Relaxed surfaces of RuO3 (P6322)

Miller indices refer to the conventional cell with roughly a = 4.8 Å, c = 4.4 Å. A slab's termination, or an adsorbate's site, needn't be the most stable one. Unless it was free, the lattice is the bulk crystal's, which may come from another functional.

A (10-12) slab with H2O added as an adsorbate (2 H, 61 O and 20 Ru atoms), relaxed in r2SCAN with the first 42 atoms held:
83
Lattice="-9.4414 0 0 -4.7207 -9.2571 0 0 0 23.4294" pbc="T T F"
O -6.474 -0.186 5.363
O -1.754 -0.186 5.363
O -7.86 -2.553 5.626
O -3.139 -2.553 5.626
O -12.159 -7.067 5.651
O -7.438 -7.067 5.651
Ru -7.339 -1.17 6.422
Ru -2.618 -1.17 6.422
O -10.101 -3.821 6.562
O -5.38 -3.821 6.562
O -8.699 -0.269 7.084
O -3.978 -0.269 7.084
Ru -11.892 -6.392 7.157
Ru -7.172 -6.392 7.157
O -7.862 -4.785 7.181
O -3.141 -4.785 7.181
O -10.236 -6.126 7.663
O -5.515 -6.126 7.663
O -6.324 -1.441 7.814
O -1.603 -1.441 7.814
Ru -9.538 -4.144 8.139
Ru -4.818 -4.144 8.139
O -8.735 -2.507 8.441
O -4.014 -2.507 8.441
O -12.627 -7.26 8.509
O -7.906 -7.26 8.509
Ru -9.496 -0.827 8.949
Ru -4.775 -0.827 8.949
O -10.365 -8.481 9.207
O -5.644 -8.481 9.207
O -11.048 -3.803 9.155
O -6.328 -3.803 9.155
O -8.673 -4.87 9.635
O -3.952 -4.87 9.635
O -7.974 -0.292 9.781
O -3.253 -0.292 9.781
Ru -11.85 -7.914 10.228
Ru -7.129 -7.914 10.228
O -11.172 -6.205 10.465
O -6.451 -6.205 10.465
O -5.531 -1.576 10.465
O -0.81 -1.576 10.465
Ru -2.408 -4.486 10.706
Ru -7.123 -4.512 10.762
O -3.996 -7.502 11.128
O -8.667 -7.441 11.24
O -7.984 -2.874 11.16
O -3.237 -2.85 11.15
O -10.325 -3.966 11.675
O -5.617 -3.899 11.687
O -6.393 -8.598 11.767
O -11.056 -8.536 11.816
Ru -4.77 -2.312 12
Ru -9.487 -2.394 12.12
O -7.75 -5.29 12.486
O -3.141 -5.094 12.474
O -4.11 -0.586 12.452
Ru -4.827 -8.127 12.639
O -8.949 -0.577 12.556
Ru -9.482 -8.173 12.723
O -5.372 -6.192 12.733
O -1.719 -1.853 13.052
O -6.421 -1.868 13.21
O -10.311 -6.418 13.451
O -12.635 -7.609 13.569
O -8.828 -2.929 13.612
Ru -6.836 -6.283 13.793
O -8.206 -7.493 13.947
Ru -11.962 -5.992 13.88
O -4.077 -2.763 13.86
O -5.791 -7.872 14.25
O -10.287 -8.907 14.565
O -11.007 -3.985 14.597
Ru -2.45 -2.49 14.557
Ru -6.519 -1.096 14.775
O -6.756 -5.26 15.1
O -8.101 -0.662 15.127
O -3.034 -5.807 15.491
O -2.269 -1.18 15.585
O -5.882 -2.067 16.01
H -3.399 -4.303 16.286
O -3.395 -3.333 16.408
H -4.323 -3.042 16.412

A (10-12) slab (60 O and 20 Ru atoms), relaxed in r2SCAN with the first 42 atoms held:
80
Lattice="-9.4414 0 0 -4.7207 -9.2571 0 0 0 23.4294" pbc="T T F"
O -6.474 -0.186 5.363
O -1.754 -0.186 5.363
O -7.86 -2.553 5.626
O -3.139 -2.553 5.626
O -12.159 -7.067 5.651
O -7.438 -7.067 5.651
Ru -7.339 -1.17 6.422
Ru -2.618 -1.17 6.422
O -10.101 -3.821 6.562
O -5.38 -3.821 6.562
O -8.699 -0.269 7.084
O -3.978 -0.269 7.084
Ru -11.892 -6.392 7.157
Ru -7.172 -6.392 7.157
O -7.862 -4.785 7.181
O -3.141 -4.785 7.181
O -10.236 -6.126 7.663
O -5.515 -6.126 7.663
O -6.324 -1.441 7.814
O -1.603 -1.441 7.814
Ru -9.538 -4.144 8.139
Ru -4.818 -4.144 8.139
O -8.735 -2.507 8.441
O -4.014 -2.507 8.441
O -12.627 -7.26 8.509
O -7.906 -7.26 8.509
Ru -9.496 -0.827 8.949
Ru -4.775 -0.827 8.949
O -10.365 -8.481 9.207
O -5.644 -8.481 9.207
O -11.048 -3.803 9.155
O -6.328 -3.803 9.155
O -8.673 -4.87 9.635
O -3.952 -4.87 9.635
O -7.974 -0.292 9.781
O -3.253 -0.292 9.781
Ru -11.85 -7.914 10.228
Ru -7.129 -7.914 10.228
O -11.172 -6.205 10.465
O -6.451 -6.205 10.465
O -5.531 -1.576 10.465
O -0.81 -1.576 10.465
Ru -2.411 -4.485 10.702
Ru -7.129 -4.523 10.755
O -3.984 -7.503 11.148
O -7.97 -2.844 11.142
O -3.236 -2.836 11.142
O -8.664 -7.453 11.251
O -10.346 -3.918 11.698
O -5.626 -3.905 11.676
O -6.384 -8.614 11.755
O -11.055 -8.541 11.819
Ru -4.776 -2.32 11.985
Ru -9.434 -2.381 12.107
O -3.147 -5.112 12.444
O -7.757 -5.287 12.479
O -8.919 -0.576 12.547
O -4.112 -0.607 12.494
Ru -4.836 -8.126 12.646
Ru -9.489 -8.181 12.732
O -5.382 -6.198 12.734
O -6.403 -1.886 13.232
O -1.669 -1.653 13.169
O -10.333 -6.418 13.477
O -12.655 -7.627 13.623
O -8.829 -2.948 13.614
Ru -6.848 -6.283 13.794
O -4.02 -2.918 13.809
Ru -11.994 -5.997 13.874
O -8.219 -7.49 13.953
O -5.805 -7.875 14.254
Ru -2.447 -2.499 14.48
O -10.304 -8.894 14.575
O -10.972 -3.942 14.602
Ru -6.492 -1.109 14.795
O -6.781 -5.255 15.095
O -8.081 -0.737 15.197
O -3.112 -5.642 15.419
O -2.614 -1.598 15.882
O -5.769 -2.06 15.975
